Relaxed crystal structures

CdAlSiAs3 (C2221), relaxed in HSEsol:
{"group": "C222_1", "cell": {"a": 16.584, "b": 5.837, "c": 5.699}, "sites": [["Cd", "4a", 0.0883, 0, 0], ["Si", "4a", 0.4188, 0, 0], ["Al", "4a", 0.7459, 0, 0], ["As", "4b", 0, 0.7232, 0.25], ["As", "8c", 0.8315, 0.2668, 0.2196]]}

CdAlSiAs3 (P21), relaxed in HSEsol:
{"group": "P2_1", "cell": {"a": 8.117, "b": 6.612, "c": 10.471, "beta": 100.26}, "sites": [["Al", "2a", 0.0277, 0.0013, 0.6083], ["Al", "2a", 0.5213, 0, 0.6167], ["Cd", "2a", 0.8555, 0.0041, 0.9323], ["Si", "2a", 0.3668, -0.0007, 0.9544], ["Cd", "2a", 0.6946, 0.0039, 0.2791], ["Si", "2a", 0.2058, -0.0004, 0.2839], ["As", "2a", 0.007, 0.3729, 0.6144], ["As", "2a", 0.5426, 0.3705, 0.6043], ["As", "2a", 0.8485, 0.3984, 0.9355], ["As", "2a", 0.3783, 0.3554, 0.9548], ["As", "2a", 0.7009, 0.3981, 0.2641], ["As", "2a", 0.2027, 0.3543, 0.3018]]}

CdSiAs2 (Pna21), relaxed in HSEsol:
{"group": "Pna2_1", "cell": {"a": 6.868, "b": 8.207, "c": 6.642}, "sites": [["Cd", "4a", 0.0918, 0.6217, 0], ["Si", "4a", 0.0693, 0.1264, -0.0031], ["As", "4a", 0.0567, 0.1095, 0.3518], ["As", "4a", 0.1035, 0.6414, 0.3932]]}

MgCd3Si4As8 (P1), relaxed in HSEsol:
{"group": "P1", "cell": {"a": 6.853, "b": 8.213, "c": 6.625, "alpha": 89.98, "beta": 89.95, "gamma": 89.99}, "sites": [["Mg", "1a", 0.0918, 0.6217, 0], ["Cd", "1a", 0.912, 0.3832, 0.5031], ["Cd", "1a", 0.5954, 0.8751, 0.0011], ["Cd", "1a", 0.4101, 0.1219, 0.5029], ["Si", "1a", 0.0713, 0.1271, 1.0001], ["Si", "1a", 0.9329, 0.8756, 0.5003], ["Si", "1a", 0.5716, 0.3729, 0.9994], ["Si", "1a", 0.4326, 0.6269, 0.4999], ["As", "1a", 0.0574, 0.1124, 0.356], ["As", "1a", 0.9495, 0.8899, 0.8555], ["As", "1a", 0.559, 0.3907, 0.3555], ["As", "1a", 0.441, 0.6075, 0.8553], ["As", "1a", 0.1067, 0.6456, 0.391], ["As", "1a", 0.8998, 0.3599, 0.8975], ["As", "1a", 0.6056, 0.8589, 0.3958], ["As", "1a", 0.4, 0.1398, 0.897]]}

CdAlSiAs3 (I-42d), relaxed in HSEsol:
{"group": "I-42d", "cell": {"a": 5.771, "c": 33.146}, "sites": [["Al", "4a", 0, 0, 0], ["Al", "4b", 0, 0, 0.5], ["Cd", "8c", 0, 0, 0.3302], ["Si", "8c", 0, 0, 0.1652], ["As", "8d", 0.2269, 0.25, 0.125], ["As", "16e", 0.2285, 0.7226, 0.0407]]}

CdZnSiAs2S (Cmc21), relaxed in HSEsol:
{"group": "Cmc2_1", "cell": {"a": 3.87, "b": 20.911, "c": 6.54}, "sites": [["Si", "4a", 0, 0.0536, 0], ["As", "4a", 0, 0.0473, 0.3561], ["As", "4a", 0, 0.6139, 0.9076], ["Cd", "4a", 0, 0.6131, 0.5109], ["Zn", "4a", 0, 0.7245, 0.0401], ["S", "4a", 0, 0.7292, 0.3987]]}

CdSiAs2 (Pmc21), relaxed in HSEsol:
{"group": "Pmc2_1", "cell": {"a": 3.9, "b": 7.202, "c": 6.669}, "sites": [["Si", "2a", 0, 0.1518, 0], ["As", "2a", 0, 0.1399, 0.3528], ["As", "2b", 0.5, 0.3224, 0.9017], ["Cd", "2b", 0.5, 0.3253, 0.5115]]}

CdAlSiAs3 (Cc), relaxed in HSEsol:
{"group": "Cc", "cell": {"a": 12.056, "b": 6.982, "c": 6.587, "beta": 90.16}, "sites": [["Cd", "4a", 0, 0.3329, 0], ["Al", "4a", 0.3292, 0.339, 0.0002], ["Si", "4a", 0.6654, 0.3409, -0.0099], ["As", "4a", 0.002, 0.3057, 0.3943], ["As", "4a", 0.3168, 0.3339, 0.3711], ["As", "4a", 0.675, 0.3481, 0.3532]]}

CdAlSiAs3 (P21), relaxed in r2SCAN:
{"group": "P2_1", "cell": {"a": 7.039, "b": 6.631, "c": 7.013, "beta": 119.98}, "sites": [["Cd", "2a", 0.328, 0, -0.0051], ["Al", "2a", 0.0054, 0.0003, 0.3304], ["Si", "2a", 0.6647, 0.9902, 0.658], ["As", "2a", 0.3133, 0.3958, 0.013], ["As", "2a", 0.0319, 0.3702, 0.3616], ["As", "2a", 0.658, 0.3538, 0.6422]]}

CdAlSiAs3 (Cc), relaxed in r2SCAN:
{"group": "Cc", "cell": {"a": 6.965, "b": 12.338, "c": 6.888, "beta": 107.04}, "sites": [["Cd", "4a", 0, 0.0871, 0], ["Si", "4a", 0.0169, 0.419, 0.0052], ["Al", "4a", 0.003, 0.7449, -0.0049], ["As", "4a", 0.4003, 0.0773, 0.1393], ["As", "4a", 0.3634, 0.4052, 0.1044], ["As", "4a", 0.372, 0.7692, 0.1232]]}

CdAlSiAs3 (P31), relaxed in r2SCAN:
{"group": "P3_1", "cell": {"a": 7.046, "c": 9.894}, "sites": [["Cd", "3a", 0.7883, 0.8929, 0], ["Al", "3a", 0.1198, 0.5502, 0.006], ["Si", "3a", 0.4559, 0.2274, 0.9974], ["As", "3a", 0.7575, 0.9069, 0.2619], ["As", "3a", 0.1023, 0.536, 0.2553], ["As", "3a", 0.4699, 0.2499, 0.242]]}

Cd2ZnAlSi2As5S (P1), relaxed in r2SCAN:
{"group": "P1", "cell": {"a": 6.944, "b": 7.013, "c": 6.588, "alpha": 89.98, "beta": 90.09, "gamma": 120.03}, "sites": [["Cd", "1a", 0, 0.333, 0], ["Cd", "1a", 0.0008, 0.6738, 0.4925], ["Al", "1a", 0.6585, 0.6688, -0.0074], ["Zn", "1a", 0.6579, 0.9923, 0.4984], ["Si", "1a", 0.3362, 0.0087, 0.9837], ["Si", "1a", 0.3329, 0.3288, 0.4797], ["S", "1a", 0.0181, 0.3089, 0.3994], ["As", "1a", 0.0077, 0.6947, 0.8901], ["As", "1a", 0.6327, 0.6551, 0.3625], ["As", "1a", 0.641, 0.9863, 0.867], ["As", "1a", 0.3544, 0.029, 0.3461], ["As", "1a", 0.3504, 0.3272, 0.8447]]}

Cd2ZnAlSi2As5Se (P1), relaxed in HSEsol:
{"group": "P1", "cell": {"a": 6.96, "b": 6.999, "c": 6.581, "alpha": 90.04, "beta": 90.02, "gamma": 120}, "sites": [["Cd", "1a", 0, 0.333, 0], ["Cd", "1a", 0.0013, 0.6823, 0.5092], ["Al", "1a", 0.659, 0.6681, 1.0078], ["Zn", "1a", 0.6449, 0.9791, 0.5152], ["Si", "1a", 0.3353, 0.0072, 0.9987], ["Si", "1a", 0.3427, 0.3277, 0.4958], ["Se", "1a", 0.0124, 0.3095, 0.409], ["As", "1a", 0.0074, 0.6966, 0.9032], ["As", "1a", 0.6355, 0.653, 0.3767], ["As", "1a", 0.6379, 0.9837, 0.8824], ["As", "1a", 0.3525, 0.0253, 0.3593], ["As", "1a", 0.3523, 0.3262, 0.8595]]}

Cd2ZnGaSi2As5S (P1), relaxed in HSEsol:
{"group": "P1", "cell": {"a": 6.887, "b": 6.956, "c": 6.539, "alpha": 89.94, "beta": 90.03, "gamma": 120.06}, "sites": [["Cd", "1a", 0, 0.333, 0], ["Cd", "1a", 0.0026, 0.673, 0.4894], ["Ga", "1a", 0.6584, 0.6695, 0.9895], ["Zn", "1a", 0.6585, 0.993, 0.4939], ["Si", "1a", 0.3352, 0.0086, 0.9803], ["Si", "1a", 0.3339, 0.3297, 0.4765], ["S", "1a", 0.0192, 0.3114, 0.3958], ["As", "1a", 0.0069, 0.6928, 0.8856], ["As", "1a", 0.6368, 0.6563, 0.3598], ["As", "1a", 0.6421, 0.9881, 0.8636], ["As", "1a", 0.3534, 0.0288, 0.3423], ["As", "1a", 0.349, 0.3279, 0.8419]]}

Cd2ZnGaSi2As5Se (P1), relaxed in HSEsol:
{"group": "P1", "cell": {"a": 6.957, "b": 6.995, "c": 6.582, "alpha": 90.04, "beta": 89.93, "gamma": 120.04}, "sites": [["Cd", "1a", 0, 0.333, 0], ["Cd", "1a", 0.004, 0.6832, 0.5076], ["Ga", "1a", 0.6596, 0.6692, 1.0067], ["Zn", "1a", 0.6454, 0.979, 0.5127], ["Si", "1a", 0.3356, 0.0077, 0.997], ["Si", "1a", 0.345, 0.3291, 0.4943], ["Se", "1a", 0.0143, 0.3103, 0.4081], ["As", "1a", 0.0074, 0.6962, 0.9013], ["As", "1a", 0.6393, 0.6548, 0.3752], ["As", "1a", 0.6386, 0.9841, 0.8798], ["As", "1a", 0.3545, 0.0268, 0.3572], ["As", "1a", 0.353, 0.3277, 0.8584]]}

Cd2ZnGaSi2As5S (P1), relaxed in HSEsol:
{"group": "P1", "cell": {"a": 6.947, "b": 6.934, "c": 6.86, "alpha": 98.78, "beta": 98.75, "gamma": 120.61}, "sites": [["Ga", "1a", 0, 0, 0], ["Cd", "1a", 0.6541, 0.3165, -0.0057], ["Zn", "1a", 0.3118, 0.6499, -0.0097], ["Cd", "1a", 0.478, 0.4818, 0.4757], ["Si", "1a", 0.1502, 0.8169, 0.477], ["Si", "1a", 0.8178, 0.1437, 0.4757], ["S", "1a", 0.3373, 0.3565, 0.0888], ["As", "1a", 0.0413, 0.7121, 0.1224], ["As", "1a", 0.6957, 0.0073, 0.121], ["As", "1a", 0.8868, 0.8832, 0.6179], ["As", "1a", 0.5239, 0.1604, 0.5958], ["As", "1a", 0.1612, 0.5242, 0.6092]]}
